Relaxed structures from a DFT study of OSiO adsorbed on Mo(321)

They can include metastable forms and reference structures, such as a clean host or a free molecule. Learned potentials proposed many of the starting structures, and made any amorphous part.

A slab (Mo66O2Si), relaxed in rev-vdW-DF2 with the first 30 atoms held:
69
Lattice="9.9571 0 0 -1.9914 11.1768 0 0 0 22.5" pbc="T T F"
Mo 0 0 6
Mo 7.966 1.863 6
Mo 5.974 3.726 6
Mo 3.983 5.588 6
Mo 1.991 7.451 6
Mo 0 9.314 6
Mo 2.987 0.532 6.841
Mo 0.996 2.395 6.841
Mo 8.961 4.258 6.841
Mo 6.97 6.121 6.841
Mo 4.978 7.983 6.841
Mo 2.987 9.846 6.841
Mo 5.974 1.065 7.683
Mo 3.983 2.927 7.683
Mo 1.991 4.79 7.683
Mo 0 6.653 7.683
Mo 7.966 8.516 7.683
Mo 5.974 10.379 7.683
Mo 8.961 1.597 8.525
Mo 6.97 3.46 8.525
Mo 4.978 5.322 8.525
Mo 2.987 7.185 8.525
Mo 0.996 9.048 8.525
Mo -0.996 10.911 8.525
Mo 3.983 0.266 9.366
Mo 1.991 2.129 9.366
Mo 0 3.992 9.366
Mo 7.966 5.854 9.366
Mo 5.974 7.717 9.366
Mo 3.983 9.58 9.366
Mo 6.966 0.796 10.15
Mo 4.995 2.664 10.214
Mo 3.007 4.525 10.212
Mo 1.012 6.383 10.219
Mo -0.976 8.247 10.232
Mo 6.994 10.095 10.211
Mo 0.059 1.316 11.074
Mo 8.01 3.181 11.054
Mo 6.021 5.034 11.068
Mo 4.022 6.892 11.077
Mo 2.029 8.764 11.074
Mo 0.034 10.627 11.08
Mo 4.986 -0.001 11.861
Mo 3.038 1.852 11.909
Mo 1.031 3.697 11.926
Mo -0.96 5.549 11.916
Mo 7.015 7.422 11.91
Mo 4.998 9.276 11.913
Mo 7.905 0.548 12.577
Mo 5.988 2.378 12.759
Mo 3.996 4.245 12.784
Mo 2.009 6.117 12.755
Mo 0.015 7.977 12.792
Mo 7.987 9.835 12.869
Mo 1.021 1.07 13.531
Mo 6.964 4.795 13.481
Mo 4.938 6.662 13.5
Mo 2.987 8.57 13.488
Mo 1.031 10.411 13.493
Mo 8.965 2.931 13.62
Mo 4.054 1.543 14.237
Mo 2.021 3.474 14.223
Mo -0.006 5.301 14.217
Mo 7.917 7.149 14.252
Mo 5.983 8.944 14.274
Mo 4.038 10.949 14.331
Si 8.801 0.231 14.809
O 9.564 1.633 15.277
O 5.628 10.614 15.722

A slab (Mo66O2Si), relaxed in rev-vdW-DF2 with the first 30 atoms held:
69
Lattice="9.9571 0 0 -1.9914 11.1768 0 0 0 22.5" pbc="T T F"
Mo 0 0 6
Mo 7.966 1.863 6
Mo 5.974 3.726 6
Mo 3.983 5.588 6
Mo 1.991 7.451 6
Mo 0 9.314 6
Mo 2.987 0.532 6.841
Mo 0.996 2.395 6.841
Mo 8.961 4.258 6.841
Mo 6.97 6.121 6.841
Mo 4.978 7.983 6.841
Mo 2.987 9.846 6.841
Mo 5.974 1.065 7.683
Mo 3.983 2.927 7.683
Mo 1.991 4.79 7.683
Mo 0 6.653 7.683
Mo 7.966 8.516 7.683
Mo 5.974 10.379 7.683
Mo 8.961 1.597 8.525
Mo 6.97 3.46 8.525
Mo 4.978 5.322 8.525
Mo 2.987 7.185 8.525
Mo 0.996 9.048 8.525
Mo -0.996 10.911 8.525
Mo 3.983 0.266 9.366
Mo 1.991 2.129 9.366
Mo 0 3.992 9.366
Mo 7.966 5.854 9.366
Mo 5.974 7.717 9.366
Mo 3.983 9.58 9.366
Mo 6.987 0.797 10.222
Mo 4.997 2.657 10.22
Mo 3.009 4.518 10.22
Mo 1.019 6.375 10.22
Mo -0.978 8.232 10.197
Mo 6.988 10.099 10.198
Mo 0.037 1.309 11.054
Mo 8.005 3.172 11.072
Mo 6.018 5.034 11.082
Mo 4.024 6.891 11.074
Mo 2.028 8.758 11.063
Mo 0.04 10.63 11.077
Mo 3.019 1.851 11.913
Mo 1.03 3.684 11.929
Mo -0.963 5.569 11.922
Mo 7.004 7.421 11.917
Mo 4.969 9.298 11.873
Mo 2.991 11.167 11.893
Mo 7.955 0.526 12.704
Mo 7.957 9.835 12.667
Mo 5.976 2.385 12.772
Mo 3.999 4.252 12.77
Mo 2.01 6.106 12.768
Mo 0.024 7.969 12.756
Mo 8.924 2.941 13.486
Mo 6.965 4.824 13.499
Mo 4.976 6.644 13.493
Mo 2.992 8.565 13.475
Mo 1.013 10.397 13.483
Mo 0.902 1.028 13.602
Mo 3.965 1.582 14.224
Mo 1.959 3.435 14.234
Mo -0.02 5.322 14.23
Mo 8.037 7.297 14.302
Mo 5.888 8.986 14.269
Mo 4.045 10.962 14.307
Si 7.525 10.7 15.211
O 7.605 8.946 15.535
O 5.779 10.68 15.527

A slab (Mo66O2Si), relaxed in rev-vdW-DF2 with the first 30 atoms held:
69
Lattice="9.9571 0 0 -1.9914 11.1768 0 0 0 22.5" pbc="T T F"
Mo 0 0 6
Mo 7.966 1.863 6
Mo 5.974 3.726 6
Mo 3.983 5.588 6
Mo 1.991 7.451 6
Mo 0 9.314 6
Mo 2.987 0.532 6.841
Mo 0.996 2.395 6.841
Mo 8.961 4.258 6.841
Mo 6.97 6.121 6.841
Mo 4.978 7.983 6.841
Mo 2.987 9.846 6.841
Mo 5.974 1.065 7.683
Mo 3.983 2.927 7.683
Mo 1.991 4.79 7.683
Mo 0 6.653 7.683
Mo 7.966 8.516 7.683
Mo 5.974 10.379 7.683
Mo 8.961 1.597 8.525
Mo 6.97 3.46 8.525
Mo 4.978 5.322 8.525
Mo 2.987 7.185 8.525
Mo 0.996 9.048 8.525
Mo -0.996 10.911 8.525
Mo 3.983 0.266 9.366
Mo 1.991 2.129 9.366
Mo 0 3.992 9.366
Mo 7.966 5.854 9.366
Mo 5.974 7.717 9.366
Mo 3.983 9.58 9.366
Mo 6.997 0.792 10.226
Mo 5.001 2.652 10.214
Mo 3.008 4.513 10.215
Mo 1.013 6.365 10.186
Mo -0.988 8.25 10.196
Mo 7 10.11 10.224
Mo 0.045 1.297 11.086
Mo 8.011 3.168 11.084
Mo 6.016 5.026 11.071
Mo 4.017 6.893 11.06
Mo 2.039 8.768 11.062
Mo 0.032 10.622 11.066
Mo 3.025 1.831 11.924
Mo 1.024 3.71 11.925
Mo -0.967 5.559 11.917
Mo 6.965 7.438 11.869
Mo 5.003 9.305 11.906
Mo 3.029 11.17 11.906
Mo 0.032 7.952 12.613
Mo 7.99 0.521 12.782
Mo 5.994 2.392 12.765
Mo 4 4.242 12.765
Mo 2.01 6.106 12.752
Mo 7.994 9.837 12.831
Mo 0.989 1.101 13.495
Mo 8.957 2.971 13.496
Mo 6.964 4.776 13.503
Mo 4.965 6.675 13.48
Mo 2.971 8.517 13.48
Mo 0.965 10.366 13.574
Mo 3.978 1.586 14.236
Mo 1.974 3.463 14.228
Mo 7.883 7.101 14.24
Mo 3.954 10.897 14.233
Mo 0.03 5.47 14.305
Mo 5.862 9.062 14.266
Si -0.34 8.851 15.092
O 7.853 9.09 15.083
O -0.441 7.173 15.588

A slab (Mo66O2Si), relaxed in rev-vdW-DF2 with the first 30 atoms held:
69
Lattice="9.9571 0 0 -1.9914 11.1768 0 0 0 22.5" pbc="T T F"
Mo 0 0 6
Mo 7.966 1.863 6
Mo 5.974 3.726 6
Mo 3.983 5.588 6
Mo 1.991 7.451 6
Mo 0 9.314 6
Mo 2.987 0.532 6.841
Mo 0.996 2.395 6.841
Mo 8.961 4.258 6.841
Mo 6.97 6.121 6.841
Mo 4.978 7.983 6.841
Mo 2.987 9.846 6.841
Mo 5.974 1.065 7.683
Mo 3.983 2.927 7.683
Mo 1.991 4.79 7.683
Mo 0 6.653 7.683
Mo 7.966 8.516 7.683
Mo 5.974 10.379 7.683
Mo 8.961 1.597 8.525
Mo 6.97 3.46 8.525
Mo 4.978 5.322 8.525
Mo 2.987 7.185 8.525
Mo 0.996 9.048 8.525
Mo -0.996 10.911 8.525
Mo 3.983 0.266 9.366
Mo 1.991 2.129 9.366
Mo 0 3.992 9.366
Mo 7.966 5.854 9.366
Mo 5.974 7.717 9.366
Mo 3.983 9.58 9.366
Mo 6.993 0.784 10.218
Mo 4.995 2.651 10.187
Mo 3.003 4.525 10.21
Mo 1.012 6.383 10.216
Mo -0.977 8.242 10.222
Mo 6.996 10.1 10.223
Mo 0.049 1.302 11.078
Mo 8.002 3.173 11.067
Mo 6.022 5.026 11.077
Mo 4.02 6.909 11.054
Mo 2.029 8.758 11.073
Mo 0.053 10.621 11.086
Mo 3.021 1.857 11.904
Mo 1.045 3.712 11.88
Mo -0.959 5.55 11.924
Mo 7.015 7.401 11.914
Mo 5.008 9.283 11.905
Mo 3.016 11.156 11.92
Mo 5.995 2.379 12.684
Mo 3.964 4.288 12.682
Mo 7.99 0.498 12.786
Mo 1.996 6.127 12.774
Mo 0.029 7.978 12.774
Mo 7.998 9.82 12.784
Mo 1.022 1.052 13.491
Mo 8.984 2.925 13.534
Mo 4.924 6.666 13.482
Mo 2.964 8.515 13.494
Mo 1.022 10.423 13.496
Mo 6.85 4.782 13.587
Mo 3.988 1.781 14.236
Mo 1.992 3.468 14.205
Mo -0.022 5.303 14.234
Mo 7.949 7.109 14.224
Mo 5.949 8.989 14.221
Mo 4.102 10.857 14.35
O 5.889 3.081 14.767
Si 7.235 2.051 15.097
O 6.484 0.81 15.933

A slab (Mo66O2Si), relaxed in rev-vdW-DF2 with the first 30 atoms held:
69
Lattice="9.9571 0 0 -1.9914 11.1768 0 0 0 22.5" pbc="T T F"
Mo 0 0 6
Mo 7.966 1.863 6
Mo 5.974 3.726 6
Mo 3.983 5.588 6
Mo 1.991 7.451 6
Mo 0 9.314 6
Mo 2.987 0.532 6.841
Mo 0.996 2.395 6.841
Mo 8.961 4.258 6.841
Mo 6.97 6.121 6.841
Mo 4.978 7.983 6.841
Mo 2.987 9.846 6.841
Mo 5.974 1.065 7.683
Mo 3.983 2.927 7.683
Mo 1.991 4.79 7.683
Mo 0 6.653 7.683
Mo 7.966 8.516 7.683
Mo 5.974 10.379 7.683
Mo 8.961 1.597 8.525
Mo 6.97 3.46 8.525
Mo 4.978 5.322 8.525
Mo 2.987 7.185 8.525
Mo 0.996 9.048 8.525
Mo -0.996 10.911 8.525
Mo 3.983 0.266 9.366
Mo 1.991 2.129 9.366
Mo 0 3.992 9.366
Mo 7.966 5.854 9.366
Mo 5.974 7.717 9.366
Mo 3.983 9.58 9.366
Mo 6.987 0.793 10.219
Mo 4.994 2.656 10.232
Mo 3.012 4.497 10.204
Mo 1.001 6.381 10.168
Mo -0.976 8.248 10.206
Mo 6.988 10.114 10.211
Mo 2.026 8.766 11.05
Mo 0.04 1.307 11.083
Mo 8.007 3.169 11.067
Mo 6 5.04 11.086
Mo 4.045 6.903 11.074
Mo 0.043 10.619 11.07
Mo 3.031 1.839 11.922
Mo 1.03 3.692 11.917
Mo -0.996 5.582 11.857
Mo 7.027 7.454 11.894
Mo 5.018 9.297 11.91
Mo 3.025 11.126 11.928
Mo 1.944 6.114 12.572
Mo 7.985 0.527 12.763
Mo 5.992 2.379 12.791
Mo 0.01 7.97 12.762
Mo 7.992 9.839 12.769
Mo 4.027 4.261 12.853
Mo 0.971 1.091 13.506
Mo 8.965 2.974 13.488
Mo 7.037 4.801 13.463
Mo 4.997 6.725 13.543
Mo 0.972 10.393 13.492
Mo 2.956 8.456 13.617
Mo 3.941 1.545 14.242
Mo 8.028 7.145 14.23
Mo 5.971 9.044 14.22
Mo 3.975 10.86 14.23
Mo 1.984 3.444 14.278
Mo 0.006 5.367 14.296
O 4.152 5.283 14.854
Si 2.726 6.228 15.001
O 1.595 5.125 15.671
